Relaxed crystal structures

Mn2Sn (C2/m), relaxed in r2SCAN:
{"group": "C2/m", "cell": {"a": 9.328, "b": 3.145, "c": 3.942, "beta": 113.75}, "sites": [["Mn", "4i", 0.3318, 0, 0.3383], ["Sn", "2a", 0, 0, 0]]}
